Relaxed structures from a DFT study of HCOO adsorbed on Cu(111)

They can include metastable forms and reference structures, such as a clean host or a free molecule. Learned potentials proposed many of the starting structures, and made any amorphous part.

A slab (CCu64HO2), relaxed in rev-vdW-DF2 with the first 32 atoms held:
68
Lattice="10.2041 0 0 -5.102 8.837 0 0 0 22.5" pbc="T T F"
Cu 1.276 0.736 6
Cu 3.826 0.736 6
Cu 6.378 0.736 6
Cu 8.929 0.736 6
Cu 0 2.946 6
Cu 2.551 2.946 6
Cu 5.102 2.946 6
Cu 7.653 2.946 6
Cu -1.276 5.155 6
Cu 1.275 5.155 6
Cu 3.826 5.155 6
Cu 6.378 5.155 6
Cu -2.551 7.364 6
Cu 0 7.364 6
Cu 2.551 7.364 6
Cu 5.102 7.364 6
Cu 0 0 8.083
Cu 2.551 0 8.083
Cu 5.102 0 8.083
Cu 7.653 0 8.083
Cu -1.276 2.209 8.083
Cu 1.275 2.209 8.083
Cu 3.826 2.209 8.083
Cu 6.378 2.209 8.083
Cu -2.551 4.418 8.083
Cu 0 4.418 8.083
Cu 2.551 4.418 8.083
Cu 5.102 4.418 8.083
Cu -3.827 6.628 8.083
Cu -1.276 6.628 8.083
Cu 1.276 6.628 8.083
Cu 3.826 6.628 8.083
Cu 5.071 1.488 10.136
Cu 7.625 1.492 10.139
Cu -1.309 3.697 10.135
Cu 1.245 3.695 10.144
Cu 3.798 3.696 10.141
Cu 6.349 3.699 10.138
Cu -0.031 5.907 10.144
Cu 2.521 5.907 10.145
Cu 5.075 5.908 10.14
Cu 1.244 8.119 10.14
Cu 3.799 8.119 10.138
Cu -0.011 1.474 10.175
Cu 2.503 1.479 10.17
Cu -2.585 5.933 10.176
Cu -3.843 8.125 10.193
Cu -1.323 8.108 10.169
Cu 3.823 0.774 12.17
Cu 6.343 0.757 12.202
Cu 8.865 0.753 12.188
Cu -0.046 2.985 12.188
Cu 2.523 2.989 12.189
Cu 5.068 2.966 12.203
Cu 7.614 2.964 12.199
Cu -1.299 5.154 12.188
Cu 1.243 5.175 12.205
Cu 3.786 5.17 12.206
Cu 6.326 5.151 12.189
Cu -0.01 7.378 12.188
Cu 2.51 7.382 12.205
Cu 5.028 7.361 12.169
Cu 1.23 0.776 12.309
Cu -2.572 7.361 12.31
O 1.28 0.62 14.3
O -2.648 7.511 14.3
C -3.238 8.482 14.856
H -3.243 8.479 15.965

A slab (CCu64HO2), relaxed in rev-vdW-DF2 with the first 32 atoms held:
68
Lattice="10.2041 0 0 -5.102 8.837 0 0 0 22.5" pbc="T T F"
Cu 1.276 0.736 6
Cu 3.826 0.736 6
Cu 6.378 0.736 6
Cu 8.929 0.736 6
Cu 0 2.946 6
Cu 2.551 2.946 6
Cu 5.102 2.946 6
Cu 7.653 2.946 6
Cu -1.276 5.155 6
Cu 1.275 5.155 6
Cu 3.826 5.155 6
Cu 6.378 5.155 6
Cu -2.551 7.364 6
Cu 0 7.364 6
Cu 2.551 7.364 6
Cu 5.102 7.364 6
Cu 0 0 8.083
Cu 2.551 0 8.083
Cu 5.102 0 8.083
Cu 7.653 0 8.083
Cu -1.276 2.209 8.083
Cu 1.275 2.209 8.083
Cu 3.826 2.209 8.083
Cu 6.378 2.209 8.083
Cu -2.551 4.418 8.083
Cu 0 4.418 8.083
Cu 2.551 4.418 8.083
Cu 5.102 4.418 8.083
Cu -3.827 6.628 8.083
Cu -1.276 6.628 8.083
Cu 1.276 6.628 8.083
Cu 3.826 6.628 8.083
Cu 2.521 1.492 10.144
Cu 5.075 1.493 10.144
Cu 3.797 3.704 10.135
Cu -2.581 5.906 10.139
Cu -0.028 5.906 10.14
Cu 2.522 5.907 10.138
Cu 5.071 5.906 10.139
Cu -3.858 8.118 10.14
Cu -1.305 8.119 10.145
Cu 1.248 8.118 10.141
Cu 3.797 8.12 10.136
Cu -0.031 1.51 10.169
Cu 7.623 1.511 10.169
Cu -1.305 3.684 10.193
Cu 1.223 3.691 10.177
Cu 6.37 3.691 10.175
Cu 1.258 0.737 12.188
Cu 6.326 0.739 12.189
Cu 8.894 0.72 12.17
Cu 3.793 0.754 12.205
Cu 2.54 2.966 12.188
Cu 5.045 2.966 12.188
Cu -1.31 5.22 12.169
Cu 1.252 5.201 12.189
Cu 3.791 5.179 12.199
Cu 6.331 5.202 12.189
Cu -2.587 7.391 12.205
Cu -0.034 7.391 12.206
Cu 2.516 7.383 12.202
Cu 5.066 7.383 12.202
Cu -0.008 2.965 12.311
Cu 7.596 2.965 12.309
O -0.177 2.95 14.301
O 7.756 2.999 14.3
C -1.313 2.978 14.857
H -1.314 2.983 15.965
